Relaxed structures: P6/mmm LaCu2(10-11) on I4/mmm WSi2(101)

4 cells of LaCu2(10-11) on 7 of WSi2(101), with [01-1-1] along [10-1]; the film is strained by +4.6% and −1.4% in the plane and −1.7% along its normal. The learned potential PET-MAD placed the film on the substrate, for up to three pairs of terminations. DFT then relaxed up to 6 Å on each side of the interface, with the rest of the substrate held and the rest of the film rigid, and the same atoms of each slab alone.

The interface (40 Cu, 20 La, 56 Si and 28 W atoms), relaxed in r2SCAN+rVV10:
144
Lattice="0 8.4275 0 -11.2126 4.2138 0 0 0 38.4" pbc="T T F"
Si -8.005 3.053 7.579
Si -4.802 3.053 7.579
Si -1.598 3.053 7.579
Si -9.607 7.267 7.579
Si -6.404 7.267 7.579
Si -3.2 7.267 7.579
Si -11.209 11.481 7.579
W -1.599 0.613 8.523
W -9.608 4.827 8.523
W -6.405 4.827 8.523
W -3.201 4.827 8.523
W -11.21 9.04 8.523
W -8.007 9.04 8.523
W -4.803 9.04 8.523
Si -3.201 2.4 9.419
Si -11.21 6.614 9.419
Si -8.006 6.614 9.419
Si -4.803 6.614 9.419
Si -1.599 6.614 9.419
Si -9.608 10.827 9.419
Si -6.405 10.827 9.419
Si -8.007 4.21 10.411
Si -4.804 4.21 10.411
Si -1.6 4.21 10.411
Si -9.609 8.424 10.411
Si -6.405 8.424 10.411
Si -3.202 8.424 10.411
Si -11.211 12.637 10.411
W -1.602 1.793 11.441
W -9.611 6.007 11.441
W -6.407 6.007 11.441
W -3.203 6.007 11.441
W 0 6.007 11.441
W -8.009 10.22 11.441
W -4.805 10.221 11.441
Si -6.406 3.591 12.402
Si -3.203 3.591 12.402
Si 0.001 3.591 12.402
Si -8.008 7.804 12.402
Si -4.805 7.805 12.402
Si -1.601 7.805 12.402
Si -9.61 12.018 12.402
Si -0.01 1.188 13.405
Si -8.011 5.407 13.395
Si -4.794 5.405 13.403
Si -1.603 5.403 13.417
Si -9.62 9.618 13.395
Si -6.398 9.62 13.396
Si -3.196 9.618 13.41
W -6.402 7.205 14.348
W -8.01 11.425 14.35
W -4.794 2.994 14.374
W -1.603 2.993 14.388
W -9.623 7.209 14.363
W -3.199 7.207 14.386
W -0.003 7.205 14.381
Si -8.013 9.015 15.349
Si -9.632 4.799 15.38
Si -6.388 4.797 15.368
Si -3.203 4.792 15.419
Si -0.008 4.795 15.413
Si -4.783 9.009 15.384
Si -1.603 9.004 15.421
Si -8.027 6.596 16.32
Si -0.012 2.392 16.421
Si -4.795 6.596 16.416
Si -9.565 10.814 16.357
Si -6.419 10.812 16.362
Si -3.199 2.39 16.456
Si -1.613 6.594 16.465
W -8.002 4.184 17.247
W -6.426 8.387 17.209
W -4.843 4.165 17.309
W -1.603 4.19 17.342
W -9.559 8.376 17.274
W -3.206 8.382 17.336
W -11.183 12.597 17.315
Si -6.544 6.014 18.172
Si -10.997 10.152 18.213
Si -9.614 5.986 18.268
Si -4.897 10.128 18.263
Si -7.96 10.192 18.346
Si -1.556 1.647 18.383
Si -3.317 5.905 18.378
Cu -0.205 3.988 19.547
Cu -5.473 5.083 19.889
Cu -3.59 9.05 19.953
Cu -5.854 2.738 20.136
Cu -9.489 9.627 20.084
Cu -0.064 1.533 20.198
Cu -9.325 7.236 20.308
La -1.183 7.214 20.349
La -3.036 3.46 20.382
La -8.443 4.243 20.378
La -6.46 8.255 20.381
Cu -3.87 6.649 20.696
Cu -5.175 2.038 22.345
Cu -10.89 4.442 22.415
Cu -8.153 7.238 22.48
Cu -2.502 5.469 22.577
La -11.158 7.489 22.79
La -5.576 5.168 22.941
La -8.399 10.332 22.908
La -2.874 8.548 23.017
Cu -8.762 5.104 23.345
Cu -0.34 6.427 23.315
Cu -3.178 3.205 23.41
Cu -6.024 8.335 23.369
Cu -1.827 1.944 25.076
Cu -7.433 4.051 25.076
Cu -4.63 7.211 25.076
Cu -10.236 9.318 25.076
La -4.985 1.899 25.518
La -10.591 4.006 25.518
La -2.182 5.06 25.518
La -7.788 7.167 25.518
Cu -5.341 5.022 25.959
Cu -10.947 7.129 25.959
Cu -2.538 8.182 25.959
Cu -8.144 10.289 25.959
Cu -4.003 3.848 27.703
Cu -9.609 5.955 27.703
Cu -1.2 7.008 27.703
Cu -6.806 9.115 27.703
La -1.536 1.692 28.078
La -7.143 3.798 28.078
La -4.34 6.959 28.078
La -9.946 9.066 28.078
Cu -1.906 4.814 28.607
Cu -7.512 6.92 28.607
Cu -4.709 10.081 28.607
Cu -10.315 12.188 28.607
Cu -0.499 3.593 30.29
Cu -6.105 5.7 30.29
Cu -3.302 8.86 30.29
Cu -8.909 10.967 30.29
La -3.661 3.549 30.663
La -9.267 5.656 30.663
La -0.858 6.709 30.663
La -6.464 8.816 30.663
Cu -1.174 1.373 30.953
Cu -6.78 3.48 30.953
Cu -3.977 6.64 30.953
Cu -9.583 8.747 30.953

The strained slab of P6/mmm LaCu2(10-11) alone (40 Cu and 20 La atoms), relaxed in r2SCAN+rVV10:
60
Lattice="0 8.4275 0 -11.2126 4.2138 0 0 0 24" pbc="T T F"
Cu -0.071 3.438 6.534
Cu -5.676 5.544 6.534
Cu -2.874 8.705 6.535
Cu -8.48 10.811 6.533
La -3.175 3.37 6.854
La -8.782 5.476 6.855
La -0.372 6.53 6.855
La -5.979 8.636 6.854
Cu -0.756 1.225 7.186
Cu -6.362 3.33 7.185
Cu -3.56 6.492 7.186
Cu -9.166 8.598 7.186
Cu -5 2.128 8.877
Cu -10.607 4.236 8.878
Cu -2.197 5.289 8.878
Cu -7.804 7.396 8.878
La -5.398 5.25 9.394
La -11.004 7.357 9.394
La -2.595 8.41 9.395
La -8.201 10.517 9.394
Cu -2.947 3.114 9.808
Cu -8.554 5.221 9.808
Cu -0.144 6.274 9.808
Cu -5.751 8.381 9.808
Cu -1.639 1.912 11.549
Cu -7.245 4.019 11.549
Cu -4.442 7.179 11.549
Cu -10.048 9.286 11.549
La -4.797 1.868 11.991
La -10.403 3.975 11.991
La -1.994 5.028 11.991
La -7.6 7.135 11.991
Cu -5.153 4.99 12.432
Cu -10.759 7.097 12.432
Cu -2.349 8.151 12.432
Cu -7.956 10.258 12.432
Cu -3.815 3.816 14.176
Cu -9.421 5.923 14.176
Cu -1.012 6.977 14.176
Cu -6.618 9.084 14.176
La -1.348 1.66 14.551
La -6.955 3.767 14.551
La -4.152 6.927 14.551
La -9.758 9.034 14.551
Cu -1.718 4.782 15.08
Cu -7.324 6.889 15.08
Cu -4.521 10.049 15.08
Cu -10.127 12.156 15.08
Cu -0.311 3.562 16.764
Cu -5.917 5.668 16.764
Cu -3.114 8.829 16.764
Cu -8.72 10.936 16.764
La -3.473 3.518 17.136
La -9.079 5.624 17.136
La -0.67 6.678 17.136
La -6.276 8.785 17.136
Cu -0.986 1.341 17.427
Cu -6.592 3.448 17.427
Cu -3.789 6.608 17.427
Cu -9.395 8.715 17.427
